Relaxed surfaces of PdFe3 (P4/nmm)

Miller indices refer to the conventional cell with roughly a = 2.8 Å, c = 12.7 Å. A slab's termination, or an adsorbate's site, needn't be the most stable one. Unless it was free, the lattice is the bulk crystal's, which may come from another functional.

A (001) slab (12 Fe and 4 Pd atoms), relaxed in RPBE:
16
Lattice="2.9145 0 0 0 2.9145 0 0 0 37.0786" pbc="T T F"
Pd 0.729 0.729 7.132
Fe 2.186 2.186 8.729
Fe 0.729 0.729 10.173
Fe 2.186 2.186 11.598
Fe 0.729 0.729 13.045
Fe 2.186 2.186 14.471
Fe 0.729 0.729 15.903
Pd 2.186 2.186 17.521
Pd 0.729 0.729 19.558
Fe 2.186 2.186 21.176
Fe 0.729 0.729 22.608
Fe 2.186 2.186 24.034
Fe 0.729 0.729 25.481
Fe 2.186 2.186 26.906
Fe 0.729 0.729 28.349
Pd 2.186 2.186 29.946

A (001) slab with H added as an adsorbate (48 Fe, 1 H and 16 Pd atoms, net moment 0.4 μB), relaxed in RPBE with the first 52 atoms held:
65
Lattice="5.829 0 0 0 5.829 0 0 0 37.0786" pbc="T T F"
Pd 0.729 0.729 5.882
Pd 3.643 0.729 5.882
Pd 0.729 3.643 5.882
Pd 3.643 3.643 5.882
Fe 2.186 2.186 7.479
Fe 5.1 2.186 7.479
Fe 2.186 5.1 7.479
Fe 5.1 5.1 7.479
Fe 0.729 0.729 8.923
Fe 3.643 0.729 8.923
Fe 0.729 3.643 8.923
Fe 3.643 3.643 8.923
Fe 2.186 2.186 10.348
Fe 5.1 2.186 10.348
Fe 2.186 5.1 10.348
Fe 5.1 5.1 10.348
Fe 0.729 0.729 11.795
Fe 3.643 0.729 11.795
Fe 0.729 3.643 11.795
Fe 3.643 3.643 11.795
Fe 2.186 2.186 13.221
Fe 5.1 2.186 13.221
Fe 2.186 5.1 13.221
Fe 5.1 5.1 13.221
Fe 0.729 0.729 14.653
Fe 3.643 0.729 14.653
Fe 0.729 3.643 14.653
Fe 3.643 3.643 14.653
Pd 2.186 2.186 16.271
Pd 5.1 2.186 16.271
Pd 2.186 5.1 16.271
Pd 5.1 5.1 16.271
Pd 0.729 0.729 18.308
Pd 3.643 0.729 18.308
Pd 0.729 3.643 18.308
Pd 3.643 3.643 18.308
Fe 2.186 2.186 19.926
Fe 5.1 2.186 19.926
Fe 2.186 5.1 19.926
Fe 5.1 5.1 19.926
Fe 0.729 0.729 21.358
Fe 3.643 0.729 21.358
Fe 0.729 3.643 21.358
Fe 3.643 3.643 21.358
Fe 2.186 2.186 22.784
Fe 5.1 2.186 22.784
Fe 2.186 5.1 22.784
Fe 5.1 5.1 22.784
Fe 0.729 0.729 24.231
Fe 3.643 0.729 24.231
Fe 0.729 3.643 24.231
Fe 3.643 3.643 24.231
Fe 2.186 2.191 25.645
Fe 2.186 5.096 25.645
Fe 5.1 2.187 25.66
Fe 5.1 5.1 25.66
Fe 0.745 0.729 27.092
Fe 3.627 0.729 27.092
Fe 0.758 3.643 27.098
Fe 3.614 3.643 27.098
Pd 2.186 2.149 28.747
Pd 5.1 2.192 28.663
Pd 2.186 5.137 28.747
Pd 5.1 5.094 28.663
H 2.186 0.729 29.792

A (001) slab with H added as an adsorbate (48 Fe, 1 H and 16 Pd atoms, net moment 0.5 μB), relaxed in RPBE with the first 52 atoms held:
65
Lattice="5.829 0 0 0 5.829 0 0 0 37.0786" pbc="T T F"
Pd 0.729 0.729 5.882
Pd 3.643 0.729 5.882
Pd 0.729 3.643 5.882
Pd 3.643 3.643 5.882
Fe 2.186 2.186 7.479
Fe 5.1 2.186 7.479
Fe 2.186 5.1 7.479
Fe 5.1 5.1 7.479
Fe 0.729 0.729 8.923
Fe 3.643 0.729 8.923
Fe 0.729 3.643 8.923
Fe 3.643 3.643 8.923
Fe 2.186 2.186 10.348
Fe 5.1 2.186 10.348
Fe 2.186 5.1 10.348
Fe 5.1 5.1 10.348
Fe 0.729 0.729 11.795
Fe 3.643 0.729 11.795
Fe 0.729 3.643 11.795
Fe 3.643 3.643 11.795
Fe 2.186 2.186 13.221
Fe 5.1 2.186 13.221
Fe 2.186 5.1 13.221
Fe 5.1 5.1 13.221
Fe 0.729 0.729 14.653
Fe 3.643 0.729 14.653
Fe 0.729 3.643 14.653
Fe 3.643 3.643 14.653
Pd 2.186 2.186 16.271
Pd 5.1 2.186 16.271
Pd 2.186 5.1 16.271
Pd 5.1 5.1 16.271
Pd 0.729 0.729 18.308
Pd 3.643 0.729 18.308
Pd 0.729 3.643 18.308
Pd 3.643 3.643 18.308
Fe 2.186 2.186 19.926
Fe 5.1 2.186 19.926
Fe 2.186 5.1 19.926
Fe 5.1 5.1 19.926
Fe 0.729 0.729 21.358
Fe 3.643 0.729 21.358
Fe 0.729 3.643 21.358
Fe 3.643 3.643 21.358
Fe 2.186 2.186 22.784
Fe 5.1 2.186 22.784
Fe 2.186 5.1 22.784
Fe 5.1 5.1 22.784
Fe 0.729 0.729 24.231
Fe 3.643 0.729 24.231
Fe 0.729 3.643 24.231
Fe 3.643 3.643 24.231
Fe 2.188 2.183 25.652
Fe 5.097 2.183 25.652
Fe 2.188 5.103 25.651
Fe 5.097 5.103 25.652
Fe 0.728 0.728 27.103
Fe 3.642 0.728 27.102
Fe 0.728 3.642 27.075
Fe 3.642 3.643 27.103
Pd 2.176 2.193 28.715
Pd 5.107 2.193 28.714
Pd 2.176 5.09 28.717
Pd 5.108 5.09 28.715
H 0.741 3.655 29.047

A (001) slab (48 Fe and 16 Pd atoms), relaxed in RPBE with the first 52 atoms held:
64
Lattice="5.829 0 0 0 5.829 0 0 0 37.0786" pbc="T T F"
Pd 0.729 0.729 5.882
Pd 3.643 0.729 5.882
Pd 0.729 3.643 5.882
Pd 3.643 3.643 5.882
Fe 2.186 2.186 7.479
Fe 5.1 2.186 7.479
Fe 2.186 5.1 7.479
Fe 5.1 5.1 7.479
Fe 0.729 0.729 8.923
Fe 3.643 0.729 8.923
Fe 0.729 3.643 8.923
Fe 3.643 3.643 8.923
Fe 2.186 2.186 10.348
Fe 5.1 2.186 10.348
Fe 2.186 5.1 10.348
Fe 5.1 5.1 10.348
Fe 0.729 0.729 11.795
Fe 3.643 0.729 11.795
Fe 0.729 3.643 11.795
Fe 3.643 3.643 11.795
Fe 2.186 2.186 13.221
Fe 5.1 2.186 13.221
Fe 2.186 5.1 13.221
Fe 5.1 5.1 13.221
Fe 0.729 0.729 14.653
Fe 3.643 0.729 14.653
Fe 0.729 3.643 14.653
Fe 3.643 3.643 14.653
Pd 2.186 2.186 16.271
Pd 5.1 2.186 16.271
Pd 2.186 5.1 16.271
Pd 5.1 5.1 16.271
Pd 0.729 0.729 18.308
Pd 3.643 0.729 18.308
Pd 0.729 3.643 18.308
Pd 3.643 3.643 18.308
Fe 2.186 2.186 19.926
Fe 5.1 2.186 19.926
Fe 2.186 5.1 19.926
Fe 5.1 5.1 19.926
Fe 0.729 0.729 21.358
Fe 3.643 0.729 21.358
Fe 0.729 3.643 21.358
Fe 3.643 3.643 21.358
Fe 2.186 2.186 22.784
Fe 5.1 2.186 22.784
Fe 2.186 5.1 22.784
Fe 5.1 5.1 22.784
Fe 0.729 0.729 24.231
Fe 3.643 0.729 24.231
Fe 0.729 3.643 24.231
Fe 3.643 3.643 24.231
Fe 2.186 2.186 25.654
Fe 5.1 2.186 25.653
Fe 2.186 5.1 25.654
Fe 5.1 5.1 25.653
Fe 0.729 0.729 27.1
Fe 3.643 0.729 27.1
Fe 0.729 3.643 27.101
Fe 3.642 3.643 27.101
Pd 2.186 2.186 28.693
Pd 5.1 2.186 28.691
Pd 2.186 5.1 28.693
Pd 5.1 5.101 28.691
